Relaxed surfaces of W4Sc2Si3C3 (C2/m)

Miller indices refer to the conventional cell with roughly a = 5.3 Å, b = 9.2 Å, c = 6.8 Å, beta = 105.1°. A slab's termination, or an adsorbate's site, needn't be the most stable one. Unless it was free, the lattice is the bulk crystal's, which may come from another functional.

A (13-2) slab (15 C, 10 Sc, 15 Si and 20 W atoms), relaxed in r2SCAN with the first 24 atoms held:
60
Lattice="8.047 0 0 -1.8054 9.0236 0 0 0 24.9531" pbc="T T F"
W 5.866 2.714 10.63
Sc 1.528 0.279 10.653
C 6.949 4.455 10.742
W 4.7 8.704 10.677
C 7.577 1.429 10.774
Si 3.24 2.942 10.758
W -0.026 6.204 10.84
Si 2.337 7.454 10.758
C 6.36 7.454 10.758
W 0.613 3.17 10.886
Sc 4.952 5.606 10.863
Si 4.429 0.824 11.861
W 6.44 7.5 12.836
C 1.281 0.218 12.948
W 7.079 4.467 12.882
Sc 2.101 5.065 12.859
W 2.353 1.967 13.045
C 0.693 3.217 12.964
Si 4.716 3.217 12.964
C 0.104 6.216 12.98
Si 3.813 7.729 12.964
Sc 7.331 1.369 13.069
W 1.187 7.957 13.092
Si 5.003 5.61 14.067
Si 1.621 0.269 7.781
C 5.821 2.632 8.392
C 5.22 5.681 8.378
Sc -0.894 4.506 8.49
C 4.515 8.673 8.464
Sc 4.368 0.802 8.592
Si 1.884 2.585 8.584
W 4.227 3.891 8.625
W 3.537 6.893 8.634
Si 0.925 7.222 8.557
W 7.426 1.377 8.672
W 6.293 7.45 8.723
Si 2.131 5.039 9.776
Sc 4.473 0.833 15.037
W 0.724 3.223 15.038
W 1.36 0.249 15.082
Si 5.29 7.981 15.149
C 2.464 1.981 15.158
Si 6.181 3.531 15.161
C 1.823 4.985 15.183
W 2.923 6.757 15.241
C 1.235 8.008 15.173
W 3.566 3.716 15.28
Sc -0.203 6.13 15.251
Si 7.296 1.378 16.233
W 1.976 4.975 17.238
W 1.28 8.064 17.164
W 5.181 2.532 17.276
Sc 4.961 5.636 17.263
W 4.047 8.513 17.268
Sc 2.242 1.926 17.427
Si -0.484 3.888 17.37
Si -1.326 8.198 17.373
C 4.184 0.741 17.517
C 3.579 3.794 17.521
C 2.956 6.755 17.503

A (100) slab (15 C, 10 Sc, 15 Si and 20 W atoms), relaxed in r2SCAN with the first 21 atoms held:
60
Lattice="6.761 0 0 0 9.2635 0 0 0 27.0008" pbc="T T F"
Si 4.319 2.316 11.879
Si 4.319 6.948 11.879
W 1.889 3.12 12.564
W 1.889 6.143 12.564
Sc 2.267 0 12.711
C 0.59 1.522 13.158
C 0.59 4.632 13.158
Si 3.97 4.632 13.158
C 0.59 7.742 13.158
Sc 5.673 0 13.605
W 6.051 3.12 13.752
W 6.051 6.143 13.752
Si 3.621 2.316 14.437
Si 3.621 6.948 14.437
W 1.191 1.511 15.121
W 1.191 7.752 15.121
Sc 1.57 4.632 15.268
Si 3.272 0 15.715
C 6.653 0 15.715
C 6.653 3.11 15.715
C 6.653 6.153 15.715
Sc 3.575 0 7.65
W 3.386 3.158 7.793
C 1.989 4.632 7.803
W 3.386 6.105 7.793
C 2.059 1.588 7.959
C 2.059 7.676 7.959
Sc 0.54 0 8.413
Si 5.389 4.632 8.381
W 0.795 3.14 8.659
W 0.795 6.124 8.659
Si 5.274 1.897 8.92
Si 5.274 7.367 8.92
W 2.668 1.521 10.062
W 2.668 7.742 10.062
Sc 2.989 4.632 10.217
C 1.331 0 10.583
C 1.273 3.111 10.589
C 1.273 6.152 10.589
Si 4.673 0 10.759
Sc 6.378 4.632 11.108
W 6.76 1.489 11.172
W 6.76 7.774 11.172
Sc 4.918 4.632 16.106
W 5.334 1.527 16.249
W 5.334 7.736 16.249
Si 2.901 2.271 16.871
Si 2.901 6.993 16.871
W 0.404 3.128 17.725
W 0.404 6.135 17.725
Sc 0.688 0 17.982
Si 2.559 4.632 18.088
C 5.844 1.563 18.332
C 5.844 7.701 18.332
C 6 4.632 18.521
Sc 4.249 0 18.645
W 4.565 3.142 18.58
W 4.565 6.122 18.58
Si 2.332 2.133 19.234
Si 2.332 7.131 19.234

A (13-1) slab (15 C, 10 Sc, 15 Si and 20 W atoms), relaxed in r2SCAN with the first 20 atoms held:
60
Lattice="7.4124 0 0 3.7777 8.3912 0 0 0 27.7741" pbc="T T F"
W 0.602 1.338 11.84
Sc 2.237 3.988 11.782
W 3.121 6.896 11.895
Si 3.148 1.027 12.6
Si 5.037 5.223 12.6
W 6.953 3.55 13.305
W 5.694 0.717 13.359
Sc 7.837 6.458 13.417
C 7.484 1.561 13.906
Si 4.407 2.972 13.887
C 8.743 4.383 13.868
C 10.002 7.168 13.887
W 3.121 5.228 14.415
Sc 4.755 7.877 14.357
W 1.861 2.395 14.47
Si 3.778 0.721 15.174
Si 5.667 4.917 15.174
W 8.212 4.606 15.934
W 9.472 7.439 15.879
Sc 6.578 1.957 15.992
Si 3.949 5.931 7.815
Sc 6.502 7.02 8.338
W 5.621 4.116 8.429
W 4.411 1.372 8.526
C 6.262 2.169 8.636
C 7.432 5.018 8.557
C 8.645 7.801 8.602
Si 3.117 3.634 8.834
Sc 7.023 0.075 9.153
W 9.134 5.933 9.195
W 8.016 3.076 9.317
Si 2.241 1.118 9.818
Si 4.39 5.472 10.185
W 8.171 8.104 10.75
W 6.926 5.205 10.797
Sc 5.306 2.588 10.912
C 6.225 0.482 11.303
C 7.518 3.266 11.278
C 8.754 6.072 11.265
Si 5.657 7.448 11.405
Si 6.919 6.869 16.383
C 1.307 2.666 16.485
C 2.568 5.466 16.487
C 3.828 8.304 16.506
Sc 3.517 3.374 16.867
W 1.909 0.721 16.957
W 4.388 6.282 17
Si 6.328 4.669 17.641
Si 4.466 0.214 17.825
W 7.078 0.122 18.535
W 8.277 2.879 18.492
Sc 9.133 5.796 18.62
Si 5.759 2.465 18.976
C 1.443 0.94 19.169
C 2.616 3.767 19.164
C 3.837 6.627 19.158
W 3.286 1.845 19.263
W 4.396 4.684 19.292
Sc 6.028 7.265 19.396
Si 6.885 4.599 19.993

A (001) slab (6 C, 4 Sc, 6 Si and 8 W atoms), relaxed in r2SCAN with the first 10 atoms held:
24
Lattice="5.3012 0 0 2.6506 4.6317 0 0 0 26.1846" pbc="T T F"
C 1.761 0 10.711
C 4.411 1.522 10.711
C 7.062 3.11 10.711
W 6.147 1.511 11.808
W 3.496 3.12 11.808
Sc 3.538 0 12.212
Si 0.871 0 13.973
Si 2.196 2.316 13.973
Si 4.847 2.316 13.973
Sc 3.505 0 15.733
Si 2.721 0 7.417
Si 1.351 2.26 7.44
Si 4.002 2.372 7.44
Sc 5.275 0 9.133
W 2.674 1.493 9.634
W 5.325 3.139 9.634
W 0.906 1.509 16.136
W 3.557 3.123 16.136
C 5.285 0 17.243
C 2.646 1.541 17.277
C 5.297 3.091 17.277
W 4.367 1.468 18.298
W 7.018 3.164 18.298
Sc 1.782 0 18.724

A (13-2) slab (30 C, 20 Sc, 30 Si and 40 W atoms), relaxed in r2SCAN:
120
Lattice="9.2024 0 0 3.1574 15.7813 0 0 0 25.9278" pbc="T T F"
Si 3.113 14.082 7.805
C 3.011 1.634 8.376
C 6.122 1.64 8.38
C 4.6 9.52 8.396
C 7.71 9.502 8.415
C 10.77 9.489 8.402
C 9.193 1.73 8.453
Si 3.716 5.566 8.545
Sc 6.167 7.834 8.503
Sc 7.753 15.755 8.487
W 1.461 0.302 8.643
W 4.56 2.954 8.624
Si 8.5 5.589 8.551
Sc 3.064 11.272 8.558
Si 5.318 13.361 8.616
Si 10.066 13.392 8.573
W 7.649 0.222 8.714
W 7.643 3.042 8.669
Sc 1.499 3.382 8.665
W 9.158 8.095 8.747
W 3.124 8.188 8.673
W 6.154 10.838 8.669
W 9.258 10.9 8.657
Si 6.074 4.819 9.698
Si 7.715 12.642 9.8
W 3.092 1.583 10.608
W 4.673 9.491 10.631
C 1.499 0.121 10.691
C 7.643 0.133 10.707
C 4.58 0.175 10.746
W 9.194 1.57 10.669
Si 3.758 4.137 10.736
Sc 1.557 6.273 10.675
C 3.081 8.034 10.72
C 9.206 8.052 10.742
W 10.756 9.466 10.665
Sc 3.139 14.162 10.691
Si 8.446 4.139 10.792
C 6.155 8.079 10.776
Si 5.439 11.969 10.841
Si 9.997 11.986 10.823
W 9.219 14.537 10.847
Sc 6.094 1.911 10.87
W 4.599 6.614 10.898
W 7.637 6.658 10.856
Sc 7.68 9.812 10.91
W 6.181 14.489 10.9
Si 1.503 3.352 11.858
Si 3.09 11.214 11.934
W 7.672 0.12 12.798
W 9.257 8.006 12.825
W 4.572 0.095 12.873
Si 3.805 2.642 12.931
Sc 6.141 4.833 12.923
C 1.541 6.573 12.941
W 6.147 7.982 12.9
Sc 7.713 12.722 12.931
Sc 1.481 0.439 12.997
Si 8.412 2.639 12.954
W 3.048 5.179 13.028
C 4.597 6.581 12.964
C 7.653 6.588 12.986
Sc 3.054 8.328 13.005
Si 5.39 10.519 12.996
Si 9.984 10.522 12.974
C 3.114 14.469 12.962
C 6.176 14.471 12.964
C 9.238 14.473 12.965
W 9.139 5.155 13.103
W 10.725 13.041 13.13
W 4.622 13.066 13.055
Si 6.104 1.947 13.994
Si 7.691 9.809 14.07
Sc 1.514 3.349 15.018
W 4.595 6.547 15.03
W 6.17 14.453 15.028
Si 3.755 1.192 15.086
Si 8.4 1.175 15.104
W 1.557 6.503 15.072
Si 9.951 9.022 15.136
Sc 3.1 11.25 15.058
W 3.133 14.405 15.081
C 3.04 5.082 15.152
C 6.113 5.127 15.208
C 9.191 5.109 15.186
Si 5.437 9.024 15.192
C 4.614 12.986 15.182
C 7.695 13.04 15.237
C 10.754 13.028 15.221
Sc 9.213 14.781 15.237
W 4.522 3.67 15.297
W 7.641 3.695 15.262
Sc 7.637 6.888 15.253
W 6.102 11.578 15.319
W 9.202 11.591 15.259
Si 1.479 0.519 16.128
Si 3.12 8.342 16.23
W 9.238 5.066 17.18
W 10.748 12.939 17.214
W 3.041 2.323 17.259
W 9.139 2.261 17.27
W 6.071 4.973 17.255
Sc 7.695 9.779 17.263
W 10.754 10.119 17.259
W 4.634 10.207 17.304
W 7.733 12.859 17.285
Si 7.034 15.581 17.312
Sc 6.13 1.889 17.37
Sc 3.027 5.327 17.425
Si 5.479 7.595 17.383
Si 9.897 7.572 17.377
Sc 4.599 13.188 17.441
Si 11.488 15.55 17.355
C 4.594 3.641 17.532
C 1.484 3.659 17.513
C 7.627 3.672 17.525
C 9.203 11.431 17.475
C 3.073 11.521 17.547
C 6.183 11.527 17.552
Si 9.239 14.86 18.123
